Relaxed point defects in BaGa4Se7 (Pmn21)

Each is one defect in a periodic cell, named by the atoms that it adds and removes. Nearby atoms may have rearranged, and its site needn't be the most stable one. Unless it was free, the lattice is the bulk crystal's, which may come from another functional.

Se in place of one Ba atom (Ba7Ga32Se57, charge -4), relaxed in r2SCAN+rVV10:
96
Lattice="0 -13.018 0 0 -6.509 12.432 -15.3865 0 0" pbc="T T T"
Se -2.673 -11.02 0.012
Ba -0.037 -4.311 0.091
Se -0.396 -11.016 0.263
Ga -1.782 -14.057 2.307
Ga -13.562 -14.042 2.297
Ga -3.651 -10.986 2.297
Ga -13.592 -7.638 2.297
Ga -1.794 -7.622 2.292
Ga -11.618 -10.959 2.408
Ga -3.826 -4.495 2.436
Ga -11.581 -4.439 2.424
Se -9.443 -11.748 3.023
Se -5.889 -11.729 2.975
Ba -7.65 -8.759 2.979
Se -5.979 -5.314 3.039
Se -9.43 -5.241 3.023
Se -11.429 -2.08 3.042
Ba -7.599 -2.143 3.03
Se -11.442 -8.596 3.055
Se -3.907 -8.632 3.075
Se -13.653 -5.354 3.085
Se -1.74 -5.354 3.126
Se -15.354 -2.399 3.07
Se -3.948 -2.144 3.06
Se -0.002 -8.854 3.228
Se -13.597 -11.881 3.251
Se -1.956 -12.065 3.554
Ga -9.54 -11.898 5.409
Ga -5.825 -11.887 5.355
Ga -9.541 -5.383 5.413
Ga -5.87 -5.405 5.43
Ga -11.519 -15.054 5.495
Ga -3.862 -15.079 5.501
Ga -3.866 -8.567 5.52
Ga -11.515 -8.545 5.51
Se -9.419 -14.17 6.129
Se -5.947 -14.152 6.124
Se -9.408 -7.658 6.121
Se -1.718 -14.381 6.228
Se -13.661 -14.305 6.168
Se -11.641 -10.902 6.185
Se -3.772 -10.905 6.249
Ba -0.006 -10.811 6.25
Se -7.683 -10.627 6.19
Se -13.651 -7.771 6.165
Se -1.736 -7.8 6.188
Se -5.971 -7.675 6.15
Se -11.647 -4.398 6.157
Se -3.777 -4.42 6.164
Se -7.703 -4.093 6.203
Ba -0.025 -4.334 6.335
Ga -11.58 -17.482 8.629
Ga -3.888 -17.525 8.631
Ga -13.569 -14.155 8.563
Ga -1.841 -14.189 8.616
Ga -11.562 -10.935 8.641
Ga -13.536 -7.586 8.558
Ga -1.9 -7.622 8.576
Ga -3.874 -10.983 8.702
Se -1.74 -11.868 9.231
Se -13.666 -11.847 9.219
Se -9.425 -11.722 9.247
Se -1.75 -5.35 9.187
Se -11.435 -15.123 9.299
Se -5.997 -11.83 9.295
Se -0.006 -8.897 9.32
Se -11.429 -8.592 9.307
Se -13.678 -5.326 9.253
Se -9.461 -5.282 9.276
Se -5.976 -5.284 9.343
Se -3.936 -15.182 9.369
Se -3.996 -8.642 9.368
Se -15.37 -15.394 9.46
Ba -7.621 -15.341 9.483
Ba -7.6 -8.571 9.474
Ga -9.576 -11.91 11.634
Ga -9.652 -18.36 11.692
Ga -5.861 -12.033 11.694
Ga -11.596 -15.071 11.777
Ga -11.563 -8.561 11.783
Ga -5.499 -18.03 11.874
Ga -3.719 -15.333 11.869
Ga -4 -8.569 11.883
Se -9.435 -14.186 12.317
Se -13.658 -7.687 12.348
Se -9.452 -7.656 12.342
Se -11.821 -17.439 12.388
Se -7.814 -17.113 12.421
Se -5.916 -14.314 12.367
Se -13.651 -14.101 12.359
Se -1.858 -13.885 12.386
Se -11.681 -10.924 12.392
Se -3.807 -10.942 12.41
Se -7.696 -10.636 12.4
Se -1.807 -7.872 12.378
Se -6.023 -7.514 12.373

Se in place of one Ba atom (Ba7Ga32Se57, charge +1, atomic moments summing to 0.7 μB), loosely relaxed in r2SCAN+rVV10:
96
Lattice="0 -13.018 0 0 -6.509 12.432 -15.3865 0 0" pbc="T T T"
Se -13.82 -8.064 0.015
Ba -0.023 -4.236 0.018
Se -0.21 -10.348 1.439
Ga -1.768 -14.135 2.2
Ga -13.508 -14.123 2.284
Ga -3.84 -10.88 2.313
Ga -13.397 -7.57 2.289
Ga -2.048 -7.434 2.276
Ga -11.494 -10.981 2.376
Ga -11.543 -4.46 2.415
Ga -3.816 -4.35 2.414
Se -5.886 -11.782 3.032
Se -1.639 -11.745 3.035
Se -13.68 -5.345 3.015
Se -9.421 -5.284 3.037
Se -5.928 -5.196 3.031
Se -9.387 -11.788 3.058
Ba -7.697 -8.706 3.11
Se -11.385 -8.637 3.091
Se -4.017 -8.575 3.079
Se -1.715 -5.251 3.084
Se -15.359 -2.331 3.142
Ba -7.728 -2.205 3.113
Se -11.42 -2.11 3.08
Se -3.893 -1.977 3.062
Se -0.071 -8.78 3.204
Se -13.496 -11.92 3.309
Ga -5.825 -11.91 5.437
Ga -9.542 -5.402 5.429
Ga -5.833 -5.377 5.42
Ga -3.846 -15.058 5.543
Ga -9.532 -11.924 5.455
Ga -11.523 -15.083 5.553
Ga -11.503 -8.576 5.566
Ga -3.876 -8.565 5.56
Se -5.972 -14.191 6.107
Se -1.72 -14.219 6.149
Se -13.652 -7.78 6.132
Se -1.727 -7.776 6.133
Se -9.404 -7.678 6.146
Se -5.976 -7.656 6.126
Se -13.656 -14.26 6.171
Se -9.416 -14.199 6.154
Se -11.655 -10.937 6.197
Se -3.701 -10.932 6.166
Se -7.677 -10.613 6.192
Se -11.66 -4.428 6.166
Se -3.715 -4.403 6.161
Se -7.695 -4.107 6.201
Ba -0.008 -4.293 6.407
Ba -15.345 -10.853 6.512
Ga -13.536 -7.611 8.545
Ga -1.843 -7.609 8.541
Ga -11.566 -17.527 8.635
Ga -3.82 -17.505 8.631
Ga -13.564 -14.165 8.574
Ga -1.828 -14.139 8.558
Ga -3.814 -10.984 8.646
Ga -11.558 -10.999 8.665
Se -5.946 -11.799 9.247
Se -5.958 -5.289 9.249
Se -11.454 -15.167 9.311
Se -3.953 -15.133 9.269
Se -13.639 -11.903 9.347
Se -1.725 -11.873 9.307
Se -9.421 -11.812 9.254
Se -15.381 -8.917 9.329
Se -11.431 -8.636 9.281
Se -3.957 -8.622 9.261
Se -13.66 -5.368 9.277
Se -1.729 -5.363 9.269
Se -9.425 -5.304 9.257
Se -0.015 -15.426 9.39
Ba -7.718 -15.259 9.361
Ba -7.695 -8.725 9.364
Ga -5.836 -18.425 11.642
Ga -9.56 -11.968 11.64
Ga -5.837 -11.947 11.637
Ga -9.534 -18.464 11.651
Ga -3.877 -15.097 11.721
Ga -3.871 -8.568 11.731
Ga -11.599 -15.211 11.759
Ga -11.523 -8.585 11.751
Se -3.679 -17.456 12.336
Se -1.733 -7.707 12.282
Se -11.685 -17.565 12.387
Se -7.695 -17.151 12.425
Se -9.521 -14.241 12.388
Se -5.989 -14.219 12.351
Se -1.813 -14.11 12.373
Se -11.667 -10.956 12.396
Se -3.728 -10.919 12.392
Se -7.703 -10.677 12.412
Se -13.635 -7.717 12.355
Se -9.403 -7.73 12.354
Se -5.971 -7.686 12.355

Se in place of one Ba atom (Ba7Ga32Se57, charge -1, atomic moments summing to 0.7 μB), loosely relaxed in r2SCAN+rVV10:
96
Lattice="0 -13.018 0 0 -6.509 12.432 -15.3865 0 0" pbc="T T T"
Se -7.695 -10.605 0.011
Se -7.693 -4.116 0.016
Ba -15.384 -4.195 0.072
Se -0.045 -10.219 1.043
Ga -13.55 -14.087 2.34
Ga -1.833 -14.095 2.34
Ga -13.429 -7.542 2.265
Ga -1.958 -7.533 2.266
Ga -11.587 -10.994 2.425
Ga -3.793 -10.993 2.423
Ga -11.559 -4.443 2.443
Ga -3.829 -4.441 2.443
Se -9.418 -11.764 3.037
Se -5.959 -11.769 3.037
Se -0.004 -8.917 2.963
Se -9.43 -5.295 3.042
Se -5.956 -5.295 3.043
Ba -7.692 -8.738 3.12
Se -11.408 -8.63 3.085
Se -3.975 -8.631 3.084
Se -13.66 -5.335 3.105
Se -1.729 -5.329 3.109
Se -15.383 -2.395 3.121
Ba -7.696 -2.207 3.133
Se -11.425 -2.1 3.092
Se -3.961 -2.097 3.092
Se -1.84 -11.94 3.335
Se -13.522 -11.946 3.356
Ga -9.541 -11.919 5.425
Ga -5.843 -11.918 5.426
Ga -9.547 -5.412 5.435
Ga -5.839 -5.412 5.435
Ga -11.518 -15.078 5.548
Ga -3.869 -15.079 5.549
Ga -11.512 -8.587 5.545
Ga -3.872 -8.585 5.545
Se -13.667 -7.812 6.119
Se -1.719 -7.809 6.122
Se -13.659 -14.302 6.201
Se -1.73 -14.296 6.199
Se -9.411 -14.19 6.156
Se -5.975 -14.187 6.157
Se -11.636 -10.936 6.227
Se -3.746 -10.936 6.223
Se -7.692 -10.634 6.221
Se -9.416 -7.682 6.162
Se -5.968 -7.68 6.164
Se -11.651 -4.424 6.187
Se -3.736 -4.424 6.188
Se -7.694 -4.128 6.213
Ba -15.383 -10.91 6.4
Ba 0 -4.266 6.398
Ga -13.532 -7.614 8.527
Ga -1.855 -7.615 8.528
Ga -13.555 -14.162 8.592
Ga -1.832 -14.162 8.591
Ga -11.571 -17.499 8.651
Ga -3.817 -17.501 8.652
Ga -11.546 -10.963 8.682
Ga -3.839 -10.965 8.679
Se -11.422 -15.136 9.311
Se -3.963 -15.137 9.311
Se -13.651 -11.867 9.277
Se -1.735 -11.869 9.278
Se -9.413 -11.782 9.289
Se -5.971 -11.784 9.288
Se 0.001 -8.902 9.317
Se -11.426 -8.607 9.322
Se -3.96 -8.609 9.321
Se -13.668 -5.363 9.254
Se -1.722 -5.365 9.257
Se -9.429 -5.26 9.292
Se -5.959 -5.263 9.292
Se 0 -15.406 9.448
Ba -7.694 -15.237 9.396
Ba -7.693 -8.691 9.408
Ga -9.583 -18.379 11.695
Ga -5.805 -18.378 11.695
Ga -9.547 -11.928 11.68
Ga -5.838 -11.927 11.68
Ga -11.552 -15.093 11.772
Ga -3.832 -15.089 11.772
Ga -11.521 -8.537 11.803
Ga -3.866 -8.536 11.802
Se -11.729 -17.456 12.41
Se -3.659 -17.453 12.409
Se -9.42 -14.21 12.366
Se -5.966 -14.208 12.365
Se -13.575 -14.022 12.35
Se -1.823 -13.992 12.35
Se -11.646 -10.903 12.418
Se -3.74 -10.901 12.419
Se -13.634 -7.686 12.391
Se -9.403 -7.654 12.378
Se -5.981 -7.65 12.38
Se -1.753 -7.685 12.392

Se in place of one Ba atom (Ba7Ga32Se57, charge -3, atomic moments summing to 0.6 μB), loosely relaxed in r2SCAN+rVV10:
96
Lattice="0 -13.018 0 0 -6.509 12.432 -15.3865 0 0" pbc="T T T"
Se -7.775 -10.594 0.007
Ba -15.373 -4.254 0.09
Se -0.515 -11.008 0.204
Ga -13.551 -14.049 2.294
Ga -1.792 -14.047 2.306
Ga -13.578 -7.654 2.297
Ga -1.78 -7.603 2.324
Ga -11.593 -10.979 2.405
Ga -3.678 -10.958 2.43
Ga -11.584 -4.467 2.43
Ga -3.804 -4.473 2.444
Se -9.418 -11.766 3.014
Se -5.897 -11.713 2.978
Ba -7.689 -8.726 3.047
Se -9.428 -5.267 3.019
Se -5.958 -5.294 3.039
Se -11.421 -2.103 3.041
Se 0 -8.946 3.115
Se -11.424 -8.613 3.053
Se -3.912 -8.601 3.074
Se -13.657 -5.374 3.094
Se -1.722 -5.337 3.145
Se -15.36 -2.386 3.07
Ba -7.667 -2.178 3.073
Se -3.94 -2.116 3.06
Se -13.559 -11.902 3.266
Se -1.921 -12.038 3.536
Ga -9.538 -11.911 5.398
Ga -5.818 -11.891 5.361
Ga -9.545 -5.394 5.41
Ga -5.85 -5.405 5.429
Ga -11.522 -15.058 5.492
Ga -3.848 -15.068 5.508
Ga -11.511 -8.563 5.503
Ga -3.851 -8.565 5.531
Se -9.418 -14.182 6.126
Se -5.95 -14.157 6.119
Se -13.648 -7.783 6.146
Se -9.408 -7.671 6.123
Se -5.964 -7.681 6.143
Se -1.699 -14.365 6.201
Se -13.659 -14.302 6.163
Se -11.632 -10.914 6.19
Se -3.759 -10.907 6.243
Se -7.684 -10.63 6.175
Se -1.722 -7.788 6.188
Se -11.642 -4.401 6.167
Se -3.761 -4.409 6.189
Se -7.7 -4.107 6.199
Ba -15.362 -10.822 6.27
Ba -15.381 -4.339 6.332
Ga -13.521 -7.602 8.537
Ga -11.579 -17.494 8.637
Ga -13.562 -14.157 8.558
Ga -1.8 -14.175 8.587
Ga -11.549 -10.951 8.646
Ga -1.877 -7.608 8.58
Ga -3.84 -17.501 8.66
Ga -3.849 -10.967 8.702
Se -13.649 -11.854 9.224
Se -1.72 -11.86 9.224
Se -11.433 -15.134 9.305
Se -3.916 -15.136 9.347
Se -9.417 -11.762 9.261
Se -5.976 -11.811 9.298
Se -15.379 -8.9 9.316
Se -11.414 -8.605 9.305
Se -13.672 -5.35 9.252
Se -9.452 -5.285 9.283
Se -1.729 -5.348 9.264
Ba -7.691 -15.279 9.423
Ba -7.664 -8.659 9.427
Se -3.985 -8.619 9.357
Se -5.955 -5.253 9.359
Se -15.355 -15.387 9.466
Ga -9.563 -11.937 11.649
Ga -9.628 -18.381 11.695
Ga -5.844 -12.001 11.693
Ga -5.706 -18.241 11.822
Ga -11.582 -15.086 11.779
Ga -3.704 -15.126 11.816
Ga -11.542 -8.567 11.782
Ga -3.941 -8.559 11.858
Se -9.422 -14.212 12.332
Se -13.633 -7.675 12.344
Se -11.781 -17.459 12.389
Se -3.383 -17.487 12.424
Se -5.908 -14.297 12.366
Se -13.617 -14.085 12.361
Se -1.81 -13.866 12.402
Se -11.664 -10.93 12.395
Se -3.775 -10.931 12.414
Se -7.696 -10.657 12.424
Se -9.426 -7.667 12.351
Se -1.795 -7.739 12.364
Se -6.026 -7.602 12.375

Se in place of one Ga atom (Ba8Ga31Se57, charge +3), loosely relaxed in r2SCAN+rVV10:
96
Lattice="0 -13.018 0 0 -6.509 12.432 -15.3865 0 0" pbc="T T T"
Se -3.757 -10.964 0.047
Se -7.757 -10.605 0.004
Se -3.761 -4.412 0.046
Se -7.766 -4.12 0.036
Se -1.7 -1.326 0.009
Se -5.993 -1.176 0.02
Ga -13.393 -14.084 2.305
Ga -11.635 -10.965 2.322
Ga -1.9 -7.559 2.316
Se -13.484 -7.464 2.259
Ga -1.766 -14.257 2.383
Ga -11.591 -4.288 2.37
Ga -3.802 -11.101 2.5
Ga -3.881 -4.448 2.493
Se -13.958 -4.895 2.864
Se -9.466 -11.507 3.046
Se -15.284 -8.832 3.009
Se -9.567 -5.322 3.001
Se -13.687 -11.855 3.052
Se -1.649 -11.945 3.126
Se -5.949 -11.843 3.124
Se -11.47 -8.602 3.071
Se -5.989 -5.29 3.116
Se -1.784 -5.346 3.126
Se -11.292 -1.984 3.069
Ba -7.494 -8.689 3.169
Se -3.851 -8.725 3.162
Ba -7.633 -2.26 3.176
Se -3.85 -2.111 3.244
Se -15.141 -2.433 3.317
Ga -9.55 -11.862 5.43
Ga -9.568 -5.419 5.396
Ga -11.477 -15.071 5.535
Ga -5.832 -11.959 5.524
Ga -5.851 -5.414 5.517
Ga -11.516 -8.562 5.585
Ga -3.853 -8.597 5.629
Ga -3.776 -15.116 5.735
Se -13.654 -14.319 6.142
Se -9.375 -14.146 6.095
Se -13.665 -7.746 6.114
Se -9.385 -7.708 6.063
Se -11.682 -4.433 6.106
Se -11.684 -10.919 6.184
Se -7.677 -10.633 6.242
Se -1.699 -7.799 6.201
Se -5.951 -7.694 6.217
Ba -0.046 -4.602 6.177
Se -7.736 -4.129 6.208
Se -5.904 -14.232 6.251
Se -3.705 -10.96 6.262
Se -3.721 -4.474 6.278
Se -1.574 -14.442 6.42
Ba -15.365 -10.875 6.366
Ga -13.312 -14.031 8.448
Ga -13.508 -7.57 8.515
Ga -11.499 -10.884 8.63
Ga -1.819 -7.597 8.597
Ga -11.536 -4.481 8.555
Ga -3.82 -17.49 8.733
Ga -3.839 -10.932 8.712
Ga -1.819 -14.101 8.787
Se -11.284 -15.128 9.179
Se -13.599 -11.811 9.222
Se -13.676 -5.287 9.174
Se -9.423 -5.29 9.233
Se -9.409 -11.759 9.267
Se -5.945 -11.773 9.331
Se -1.691 -11.796 9.293
Se -15.33 -8.873 9.335
Se -11.389 -8.529 9.263
Se -5.954 -5.269 9.327
Se -1.661 -5.298 9.271
Ba -7.699 -15.233 9.385
Se -3.92 -15.128 9.422
Ba -7.676 -8.712 9.412
Se -3.928 -8.568 9.37
Se -15.087 -15.187 9.712
Ga -9.597 -18.406 11.624
Ga -11.669 -15.107 11.576
Ga -5.897 -18.43 11.723
Ga -9.606 -11.917 11.651
Ga -5.888 -11.894 11.724
Ga -11.543 -8.542 11.715
Ga -3.895 -8.562 11.838
Ga -4.004 -15.11 11.882
Se -14.052 -14.458 11.895
Ba -0.079 -10.876 12.169
Se -11.778 -17.447 12.319
Ba -0.089 -17.669 12.417
Se -9.674 -14.174 12.429
Se -6.098 -14.172 12.426
Se -1.877 -14.216 12.393
Se -11.738 -10.908 12.361
Se -13.7 -7.787 12.389
Se -9.47 -7.642 12.398

Se in place of one Ga atom (Ba8Ga31Se57, charge +1), loosely relaxed in r2SCAN+rVV10:
96
Lattice="0 -13.018 0 0 -6.509 12.432 -15.3865 0 0" pbc="T T T"
Se -11.664 -10.953 0.017
Se -3.736 -10.908 -0.001
Se -7.713 -10.608 0.026
Se -3.738 -4.362 -0.001
Se -7.709 -4.097 0.022
Ga -13.509 -14.077 2.347
Ga -2.034 -7.529 2.269
Ga -1.814 -14.13 2.371
Se -13.596 -7.62 2.409
Ga -11.594 -4.461 2.413
Ga -11.439 -11.032 2.486
Ga -3.815 -10.964 2.46
Ga -3.874 -4.403 2.454
Se -13.895 -5.206 2.826
Se -0.193 -8.936 2.994
Se -9.379 -12.052 3.076
Se -13.616 -11.805 3.067
Se -5.92 -11.827 3.071
Se -1.683 -11.818 3.095
Se -10.953 -8.766 3.128
Se -4.034 -8.613 3.112
Se -9.509 -5.334 3.076
Se -5.98 -5.264 3.069
Se -1.783 -5.321 3.078
Se -11.446 -2.13 3.118
Se -3.931 -2.052 3.135
Ba -7.626 -8.825 3.214
Se -15.33 -2.364 3.192
Ba -7.743 -2.242 3.19
Ga -9.514 -11.993 5.468
Ga -5.822 -11.926 5.468
Ga -11.379 -8.645 5.509
Ga -9.555 -5.417 5.477
Ga -5.84 -5.412 5.459
Ga -11.524 -15.099 5.59
Ga -3.855 -15.067 5.605
Ga -3.837 -8.555 5.575
Se -13.559 -7.803 6.035
Se -1.685 -7.747 6.141
Se -13.661 -14.275 6.2
Se -1.705 -14.279 6.233
Se -5.968 -14.191 6.195
Se -11.621 -10.981 6.207
Se -3.708 -10.922 6.214
Se -7.693 -10.646 6.219
Se -5.939 -7.682 6.188
Se -11.693 -4.442 6.194
Se -3.721 -4.421 6.209
Se -7.695 -4.116 6.212
Se -9.427 -14.246 6.25
Ba -15.343 -10.849 6.31
Se -9.364 -7.654 6.255
Ba -0.038 -4.295 6.323
Ga -13.49 -7.624 8.443
Ga -1.832 -7.596 8.531
Ga -13.505 -14.101 8.575
Ga -1.841 -14.123 8.625
Ga -11.57 -17.476 8.655
Ga -3.841 -17.466 8.663
Ga -11.515 -10.962 8.654
Ga -3.821 -10.93 8.672
Se -13.68 -5.369 9.209
Se -3.969 -15.106 9.313
Se -13.626 -11.837 9.291
Se -9.395 -11.779 9.289
Se -5.946 -11.75 9.286
Se -1.707 -11.828 9.268
Se -15.349 -8.878 9.275
Se -11.404 -8.596 9.282
Se -3.941 -8.566 9.309
Se -9.432 -5.255 9.267
Se -5.969 -5.253 9.29
Se -1.717 -5.32 9.253
Ba -7.721 -15.212 9.382
Se -11.438 -15.123 9.371
Ba -7.694 -8.696 9.374
Se -15.338 -15.338 9.482
Ga -9.55 -18.413 11.653
Ga -5.86 -18.405 11.683
Ga -9.558 -11.895 11.674
Ga -5.852 -11.883 11.676
Ga -11.544 -8.549 11.74
Ga -11.51 -15.111 11.834
Ga -3.929 -15.064 11.764
Ga -3.886 -8.516 11.771
Se -1.813 -14.183 12.345
Ba -0.128 -10.738 12.294
Ba -0.072 -17.486 12.385
Se -13.75 -14.283 12.405
Se -9.443 -14.16 12.42
Se -6.011 -14.154 12.391
Se -11.69 -10.92 12.394
Se -13.674 -7.742 12.392
Se -9.44 -7.674 12.36
Se -5.99 -7.657 12.393
Se -1.741 -7.706 12.406

Se in place of one Ga atom (Ba8Ga31Se57, charge +2, atomic moments summing to 0.7 μB), loosely relaxed in r2SCAN+rVV10:
96
Lattice="0 -13.018 0 0 -6.509 12.432 -15.3865 0 0" pbc="T T T"
Se -3.755 -10.926 0.041
Se -7.752 -10.598 0.006
Se -3.744 -4.373 0.04
Se -7.747 -4.098 0.029
Se -1.735 -1.224 0.02
Ga -13.476 -14.117 2.314
Se -13.529 -7.568 2.302
Ga -1.963 -7.576 2.322
Ga -1.793 -14.142 2.413
Ga -11.556 -11.025 2.387
Ga -11.545 -4.419 2.359
Ga -3.826 -10.997 2.497
Ga -3.834 -4.404 2.496
Se -13.838 -5.169 2.829
Se -9.423 -11.814 3.038
Se -0.053 -8.961 2.983
Se -9.478 -5.337 3.019
Se -13.654 -11.866 3.066
Se -5.938 -11.835 3.115
Se -1.681 -11.821 3.139
Se -11.209 -8.716 3.106
Se -5.947 -5.258 3.092
Se -1.735 -5.345 3.084
Se -11.385 -2.096 3.073
Ba -7.616 -8.754 3.176
Se -3.98 -8.638 3.151
Se -15.29 -2.379 3.228
Ba -7.665 -2.238 3.184
Se -3.884 -2.062 3.229
Ga -9.546 -11.933 5.436
Ga -9.545 -5.434 5.417
Ga -11.505 -15.107 5.54
Ga -5.826 -11.939 5.514
Ga -11.47 -8.614 5.545
Ga -5.84 -5.411 5.488
Ga -3.87 -8.571 5.616
Ga -3.795 -15.091 5.713
Se -9.406 -14.206 6.146
Se -13.632 -7.782 6.063
Se -11.668 -4.46 6.129
Ba -0.032 -4.524 6.134
Se -13.673 -14.356 6.167
Se -5.923 -14.208 6.246
Se -11.666 -10.961 6.183
Se -7.698 -10.643 6.221
Se -1.71 -7.778 6.18
Se -9.384 -7.698 6.152
Se -5.969 -7.682 6.213
Se -7.714 -4.127 6.208
Ba -15.362 -10.853 6.338
Se -3.704 -10.934 6.251
Se -3.721 -4.454 6.257
Se -1.604 -14.396 6.384
Ga -13.372 -14.064 8.492
Ga -13.502 -7.587 8.467
Ga -11.545 -17.493 8.584
Ga -11.497 -10.911 8.626
Ga -1.81 -7.576 8.578
Ga -3.817 -17.464 8.714
Ga -3.818 -10.913 8.708
Ga -1.798 -14.101 8.763
Se -11.328 -15.129 9.243
Se -13.598 -11.817 9.228
Se -13.68 -5.31 9.165
Se -9.421 -5.279 9.244
Se -9.388 -11.759 9.256
Se -1.685 -11.79 9.3
Se -5.932 -11.744 9.322
Se -15.331 -8.866 9.315
Se -11.395 -8.549 9.26
Se -1.661 -5.276 9.251
Se -5.951 -5.245 9.323
Ba -7.719 -15.218 9.385
Se -3.925 -15.103 9.387
Ba -7.681 -8.696 9.393
Se -3.918 -8.548 9.359
Se -15.15 -15.188 9.724
Ga -9.595 -18.401 11.632
Ga -9.577 -11.904 11.637
Ga -5.884 -18.409 11.719
Ga -11.654 -15.087 11.663
Ga -5.869 -11.87 11.713
Ga -11.545 -8.542 11.716
Ga -3.993 -15.082 11.84
Ga -3.891 -8.526 11.827
Se -13.995 -14.396 12.077
Ba -0.106 -10.793 12.278
Ba -0.079 -17.603 12.406
Se -11.745 -17.439 12.369
Se -9.609 -14.163 12.411
Se -1.884 -14.182 12.392
Se -6.084 -14.147 12.409
Se -11.707 -10.915 12.354
Se -13.693 -7.77 12.371
Se -6.001 -7.666 12.428
Se -9.464 -7.646 12.381

Ba in place of one Se atom (Ba9Ga32Se55, charge +2), relaxed in r2SCAN+rVV10:
96
Lattice="0 -13.018 0 0 -6.509 12.432 -15.3865 0 0" pbc="T T T"
Se -11.543 -4.29 0.093
Ba -0.093 -4.259 0.148
Se -13.664 -1.098 0.079
Ga -1.849 -14.141 2.305
Ga -11.418 -10.924 2.342
Ga -1.794 -7.606 2.29
Ga -3.763 -10.952 2.39
Ga -13.491 -7.702 2.387
Ga -3.857 -4.444 2.397
Ga -13.532 -14.054 2.48
Ga -11.64 -4.564 2.73
Se -9.212 -11.654 2.805
Se -1.651 -11.865 2.975
Se -5.898 -11.765 2.967
Se -11.281 -8.574 2.957
Se -3.903 -8.591 3.039
Se -9.427 -5.285 3.014
Se -1.754 -5.334 3.046
Se -6.011 -5.19 3.01
Se -15.377 -8.982 3.065
Ba -7.502 -8.567 3.052
Se -11.433 -2.166 3.091
Ba -7.695 -2.052 3.11
Se -3.961 -2.081 3.052
Se -13.751 -5.449 3.152
Se -15.378 -2.371 3.168
Se -13.302 -11.876 3.48
Ga -9.501 -11.263 5.119
Ga -5.822 -11.875 5.344
Ga -10.961 -9.076 5.348
Ga -9.494 -5.386 5.423
Ga -5.868 -5.278 5.401
Ga -11.477 -15.059 5.544
Ga -3.895 -15.01 5.508
Ga -3.827 -8.416 5.492
Se -5.989 -14.114 6.118
Se -9.603 -13.689 6.081
Ba -0.551 -10.854 6.131
Se -1.66 -7.684 6.134
Se -5.923 -7.548 6.108
Se -11.604 -4.391 6.136
Se -1.769 -14.195 6.153
Se -3.79 -10.798 6.167
Se -7.542 -10.51 6.199
Se -13.252 -8.728 6.167
Se -9.311 -7.606 6.218
Se -3.745 -4.341 6.164
Ba -0.231 -4.339 6.214
Se -7.732 -3.96 6.151
Se -13.723 -14.427 6.276
Ba -12.121 -11.802 6.816
Ga -13.529 -7.877 8.422
Ga -1.966 -14.143 8.54
Ga -1.879 -7.657 8.529
Ga -3.875 -17.51 8.62
Ga -3.938 -10.982 8.618
Ga -11.609 -4.591 8.591
Ga -13.658 -14.354 8.726
Se -13.747 -5.547 8.931
Se -6.069 -11.799 9.236
Se -9.467 -5.344 9.227
Se -5.997 -5.334 9.198
Se -0.18 -15.569 9.33
Ba -7.645 -15.255 9.311
Se -11.487 -15.242 9.303
Se -4.046 -15.158 9.291
Se -9.707 -11.851 9.328
Se -1.859 -11.895 9.285
Se -0.058 -8.995 9.295
Ba -7.714 -8.676 9.309
Se -4.007 -8.625 9.267
Se -1.8 -5.409 9.28
Se -13.906 -12.015 9.436
Se -11.495 -8.711 9.491
Ga -11.827 -11.061 10.078
Ga -9.508 -18.366 11.621
Ga -5.818 -18.418 11.588
Ga -5.813 -11.89 11.618
Ga -3.855 -8.546 11.726
Ga -11.505 -15.086 11.776
Ga -3.848 -15.045 11.75
Ga -9.408 -11.945 11.756
Ga -11.502 -8.338 11.93
Se -11.694 -17.459 12.341
Se -7.639 -17.051 12.301
Se -9.365 -14.229 12.348
Se -1.707 -14.213 12.332
Se -1.715 -7.738 12.349
Se -3.705 -17.409 12.362
Ba -0.077 -17.281 12.386
Se -13.597 -14.204 12.411
Se -5.941 -14.141 12.375
Se -3.707 -10.903 12.375
Se -7.638 -10.548 12.392
Se -9.339 -7.594 12.419
Se -5.947 -7.646 12.361
